Relaxed surfaces of ScC3Ta2TiN (P4/nmm)

Miller indices refer to the conventional cell with roughly a = 3.1 Å, c = 17.7 Å. A slab's termination, or an adsorbate's site, needn't be the most stable one. Unless it was free, the lattice is the bulk crystal's, which may come from another functional.

A (001) slab (6 C, 2 N, 2 Sc, 4 Ta and 2 Ti atoms), relaxed in RPBE:
16
Lattice="3.161 0 0 0 3.161 0 0 0 30.5728" pbc="T T F"
N 0.79 0.79 7.509
Sc 2.371 2.371 7.506
Ti 0.79 0.79 9.668
C 2.371 2.371 9.705
C 0.79 0.79 11.886
Ta 2.371 2.371 11.877
Ta 0.79 0.79 14.148
C 2.371 2.371 14.165
C 0.79 0.79 16.408
Ta 2.371 2.371 16.425
Ta 0.79 0.79 18.695
C 2.371 2.371 18.686
C 0.79 0.79 20.868
Ti 2.371 2.371 20.905
Sc 0.79 0.79 23.067
N 2.371 2.371 23.064

A (001) slab with O added as an adsorbate (24 C, 8 N, 1 O, 8 Sc, 16 Ta and 8 Ti atoms), relaxed in RPBE with the first 32 atoms held:
65
Lattice="6.3221 0 0 0 6.3221 0 0 0 30.5728" pbc="T T F"
N 0.79 0.79 6.259
N 3.951 0.79 6.259
Sc 2.371 2.371 6.256
Sc 5.532 2.371 6.256
N 0.79 3.951 6.259
N 3.951 3.951 6.259
Sc 2.371 5.532 6.256
Sc 5.532 5.532 6.256
Ti 0.79 0.79 8.418
Ti 3.951 0.79 8.418
Ti 0.79 3.951 8.418
Ti 3.951 3.951 8.418
C 2.371 2.371 8.455
C 5.532 2.371 8.455
C 2.371 5.532 8.455
C 5.532 5.532 8.455
C 0.79 0.79 10.636
C 3.951 0.79 10.636
Ta 2.371 2.371 10.627
Ta 5.532 2.371 10.627
C 0.79 3.951 10.636
C 3.951 3.951 10.636
Ta 2.371 5.532 10.627
Ta 5.532 5.532 10.627
Ta 0.79 0.79 12.898
Ta 3.951 0.79 12.898
C 2.371 2.371 12.915
C 5.532 2.371 12.915
Ta 0.79 3.951 12.898
Ta 3.951 3.951 12.898
C 2.371 5.532 12.915
C 5.532 5.532 12.915
Ta 2.37 2.371 15.146
Ta 5.532 2.371 15.146
Ta 2.371 5.532 15.146
Ta 5.532 5.532 15.146
C 0.79 0.79 15.173
C 3.951 0.791 15.169
C 0.79 3.951 15.173
C 3.951 3.951 15.169
C 2.369 2.371 17.438
C 5.533 2.371 17.438
C 2.375 5.532 17.423
C 5.528 5.532 17.423
Ta 0.79 0.798 17.456
Ta 3.951 0.794 17.47
Ta 0.79 3.944 17.456
Ta 3.951 3.948 17.47
C 0.79 0.787 19.637
C 3.951 0.826 19.612
C 3.951 3.915 19.612
C 0.79 3.954 19.637
Ti 2.34 5.532 19.713
Ti 5.563 5.532 19.713
Ti 2.338 2.371 19.777
Ti 5.564 2.371 19.777
N 2.502 5.532 21.625
N 5.4 5.532 21.625
Sc 3.951 0.795 21.832
N 2.378 2.371 21.808
N 5.525 2.371 21.808
Sc 3.951 3.947 21.832
Sc 0.79 0.66 22.134
Sc 0.79 4.081 22.134
O 0.79 5.532 23.499

A (001) slab with O added as an adsorbate (24 C, 8 N, 1 O, 8 Sc, 16 Ta and 8 Ti atoms), relaxed in RPBE with the first 32 atoms held:
65
Lattice="6.3221 0 0 0 6.3221 0 0 0 30.5728" pbc="T T F"
N 0.79 0.79 6.259
N 3.951 0.79 6.259
Sc 2.371 2.371 6.256
Sc 5.532 2.371 6.256
N 0.79 3.951 6.259
N 3.951 3.951 6.259
Sc 2.371 5.532 6.256
Sc 5.532 5.532 6.256
Ti 0.79 0.79 8.418
Ti 3.951 0.79 8.418
Ti 0.79 3.951 8.418
Ti 3.951 3.951 8.418
C 2.371 2.371 8.455
C 5.532 2.371 8.455
C 2.371 5.532 8.455
C 5.532 5.532 8.455
C 0.79 0.79 10.636
C 3.951 0.79 10.636
Ta 2.371 2.371 10.627
Ta 5.532 2.371 10.627
C 0.79 3.951 10.636
C 3.951 3.951 10.636
Ta 2.371 5.532 10.627
Ta 5.532 5.532 10.627
Ta 0.79 0.79 12.898
Ta 3.951 0.79 12.898
C 2.371 2.371 12.915
C 5.532 2.371 12.915
Ta 0.79 3.951 12.898
Ta 3.951 3.951 12.898
C 2.371 5.532 12.915
C 5.532 5.532 12.915
C 0.791 0.791 15.156
C 3.951 0.791 15.156
Ta 2.371 2.371 15.179
Ta 5.532 2.372 15.163
C 0.791 3.952 15.158
C 3.951 3.952 15.158
Ta 2.371 5.532 15.154
Ta 5.532 5.533 15.181
Ta 0.79 0.786 17.435
Ta 3.952 0.786 17.435
C 2.371 2.373 17.436
C 5.532 2.368 17.432
Ta 0.789 3.953 17.436
Ta 3.952 3.953 17.436
C 2.371 5.531 17.428
C 5.532 5.529 17.437
C 0.786 0.789 19.615
C 3.956 0.789 19.615
Ti 2.371 2.404 19.602
C 0.79 3.943 19.623
C 3.952 3.943 19.623
Ti 5.532 5.511 19.612
Ti 5.532 2.365 19.665
Ti 2.371 5.532 19.686
N 2.371 5.574 21.714
Sc 0.752 0.733 21.808
Sc 3.989 0.733 21.808
N 5.532 2.353 21.789
N 2.371 2.26 21.861
Sc 0.79 3.937 21.889
Sc 3.951 3.937 21.889
N 5.532 5.491 21.878
O 2.371 3.103 23.098
